Relaxed surfaces of TlBa3Cu8Se6Te2 (P4/mmm)

Miller indices refer to the conventional cell with roughly a = 5.7 Å, c = 13.8 Å. A slab's termination, or an adsorbate's site, needn't be the most stable one. Unless it was free, the lattice is the bulk crystal's, which may come from another functional.

A (113) slab (12 Ba, 32 Cu, 24 Se, 8 Te and 4 Tl atoms), relaxed in r2SCAN:
80
Lattice="8.16 0 0 4.08 18.2821 0 0 0 26.5524" pbc="T T F"
Te 8.16 6.515 7.941
Se 4.08 6.429 8.296
Se 6.204 15.502 8.405
Se 10.116 15.502 8.405
Te 4.08 0.949 8.557
Cu 4.08 8.849 8.603
Cu 5.966 17.862 8.579
Cu 10.354 17.862 8.579
Se 8.16 0.99 8.839
Ba 2.018 3.923 8.913
Ba 6.142 3.923 8.913
Cu 8.16 8.985 8.899
Se 6.065 10.078 8.962
Se 10.255 10.078 8.962
Ba 8.16 12.76 9.034
Tl 4.08 13.019 8.996
Cu 2.06 7.506 9.283
Cu 6.1 7.506 9.283
Cu 4.08 16.253 9.307
Cu 8.16 16.603 9.459
Cu 8.16 6.906 10.602
Cu 4.08 6.467 10.76
Cu 6.238 15.303 10.858
Cu 10.082 15.303 10.858
Se 8.16 3.688 11.436
Te 4.08 3.798 11.604
Se 6.121 12.891 11.571
Se 10.199 12.891 11.571
Ba 2.043 0.97 11.722
Ba 6.117 0.97 11.722
Ba 4.08 10.106 11.823
Tl 8.16 10.11 11.846
Se 2.02 7.267 11.884
Se 6.14 7.267 11.884
Te 4.08 16.41 11.978
Se 8.16 16.551 12
Cu 8.16 14.097 12.309
Cu 1.85 4.919 12.537
Cu 6.31 4.919 12.537
Cu 4.08 13.812 12.609
Cu 8.16 3.631 13.944
Cu 5.93 12.523 14.016
Cu 10.39 12.523 14.016
Cu 4.08 3.346 14.243
Se 4.08 0.892 14.552
Te 8.16 1.033 14.575
Tl 4.08 7.333 14.706
Ba 8.16 7.337 14.729
Se 6.1 10.175 14.669
Se 10.22 10.175 14.669
Ba 6.123 16.473 14.831
Ba 10.197 16.473 14.831
Te 8.16 13.645 14.948
Se 2.041 4.552 14.981
Se 6.119 4.552 14.981
Se 4.08 13.754 15.116
Cu 2.158 2.14 15.695
Cu 6.002 2.14 15.695
Cu 8.16 10.976 15.792
Cu 4.08 10.537 15.95
Cu 4.08 0.84 17.093
Cu 8.16 1.19 17.246
Cu 6.14 9.937 17.269
Cu 10.18 9.937 17.269
Ba 4.08 4.683 17.518
Tl 8.16 4.424 17.557
Se 1.985 7.365 17.59
Se 6.175 7.365 17.59
Ba 6.098 13.52 17.639
Ba 10.222 13.52 17.639
Cu 4.08 8.457 17.653
Se 4.08 16.453 17.714
Cu 8.16 8.594 17.949
Te 8.16 16.494 17.995
Cu 5.966 17.863 17.973
Cu 10.354 17.863 17.973
Se 2.124 1.941 18.148
Se 6.036 1.941 18.148
Se 8.16 11.014 18.257
Te 4.08 10.928 18.611

A (112) slab (9 Ba, 24 Cu, 18 Se, 6 Te and 3 Tl atoms), relaxed in r2SCAN with the first 24 atoms held:
60
Lattice="8.16 0 0 0 15.8431 0 0 0 26.1088" pbc="T T F"
Te 4.08 2.029 11.153
Se 0 2.131 11.214
Se 2.04 14.318 11.397
Se 6.12 14.318 11.397
Cu 0 15.577 11.998
Cu 4.08 7.841 12.109
Tl 0 11.64 12.168
Ba 4.08 11.64 12.168
Cu 4.08 15.439 12.228
Cu 0 7.703 12.339
Se 2.04 8.963 12.94
Se 6.12 8.963 12.94
Se 0 5.306 13.123
Te 4.08 5.408 13.184
Ba 2.04 2.668 13.917
Ba 6.12 2.668 13.917
Cu 2.174 14.457 13.861
Cu 5.986 14.457 13.861
Cu 1.906 6.722 13.973
Cu 6.254 6.722 13.973
Se 4.08 0.029 14.712
Te 0 15.771 14.65
Se 2.04 12.216 14.894
Se 6.12 12.216 14.894
Se 1.953 0.394 7.863
Se 6.207 0.394 7.863
Tl 4.08 13.839 8.647
Cu 4.08 0.887 8.784
Ba 0 13.642 8.909
Cu 0 1.146 8.977
Cu 4.08 9.719 9.338
Te 0 7.373 9.395
Se 2.099 10.998 9.42
Se 6.061 10.998 9.42
Se 4.08 7.349 9.635
Cu 0 9.948 9.574
Cu 2.015 0.675 10.326
Cu 6.145 0.675 10.326
Cu 2.045 8.611 10.435
Cu 6.115 8.611 10.435
Ba 2.027 4.959 10.521
Ba 6.133 4.959 10.521
Ba 0 9.471 15.418
Tl 4.08 9.259 15.548
Cu 0 5.701 15.644
Cu 0 13.323 15.676
Cu 4.08 13.434 15.731
Cu 4.08 6.065 15.769
Se 1.958 6.971 16.47
Se 6.202 6.971 16.47
Se 4.08 3.189 16.763
Cu 2.199 4.625 16.757
Cu 5.961 4.625 16.757
Te 0 3.324 17.046
Cu 1.991 13.082 17.135
Cu 6.169 13.082 17.135
Ba 2.074 0.447 17.331
Ba 6.086 0.447 17.331
Se 0 13.831 18.212
Te 4.08 13.658 18.457

A (111) slab (9 Ba, 24 Cu, 18 Se, 6 Te and 3 Tl atoms), relaxed in r2SCAN with the first 20 atoms held:
60
Lattice="8.16 0 0 4.08 14.1797 0 0 0 26.4564" pbc="T T F"
Se 4.08 5.929 11.807
Te 8.16 6.043 11.842
Se 6.12 13.062 11.821
Se 10.2 13.062 11.821
Cu 4.08 0.251 12.092
Cu 8.16 0.174 12.349
Cu 2.174 7.51 12.283
Cu 5.986 7.51 12.283
Ba 2.04 3.568 13.228
Ba 6.12 3.568 13.228
Ba 4.08 10.658 13.228
Tl 8.16 10.658 13.228
Cu 4.08 6.962 14.108
Cu 5.986 13.805 14.174
Cu 10.334 13.805 14.174
Cu 8.16 6.885 14.365
Te 4.08 1.093 14.615
Se 8.16 1.207 14.649
Se 6.12 8.253 14.636
Se 10.2 8.253 14.636
Te 4.08 7.22 7.626
Se 8.16 7.102 7.917
Se 6.199 14.102 7.905
Se 10.121 14.102 7.905
Cu 8.16 0.633 8.686
Cu 4.08 0.924 8.801
Cu 6.178 8.078 8.78
Cu 10.142 8.078 8.78
Tl 4.08 11.95 9.077
Ba 2.077 4.912 9.298
Ba 6.083 4.912 9.298
Ba 8.16 11.895 9.498
Cu 4.08 7.989 10.237
Cu 2.045 0.763 10.253
Cu 6.115 0.763 10.253
Cu 8.16 8.211 10.299
Te 8.16 2.389 10.615
Se 4.08 2.452 10.643
Se 6.07 9.457 10.722
Se 10.25 9.457 10.722
Se 6.07 11.858 15.735
Se 10.25 11.858 15.735
Te 4.08 4.747 15.841
Se 8.16 4.684 15.814
Cu 2.035 6.373 16.203
Cu 6.125 6.373 16.203
Cu 8.16 13.104 16.157
Cu 4.08 13.326 16.219
Ba 8.16 9.421 16.959
Ba 2.003 2.223 17.159
Ba 6.157 2.223 17.159
Tl 4.08 9.365 17.379
Cu 8.16 6.212 17.656
Cu 6.178 13.238 17.677
Cu 10.142 13.238 17.677
Cu 4.08 6.503 17.771
Se 4.08 0.034 18.539
Se 6.199 7.214 18.551
Se 10.121 7.214 18.551
Te 4.08 14.096 18.83
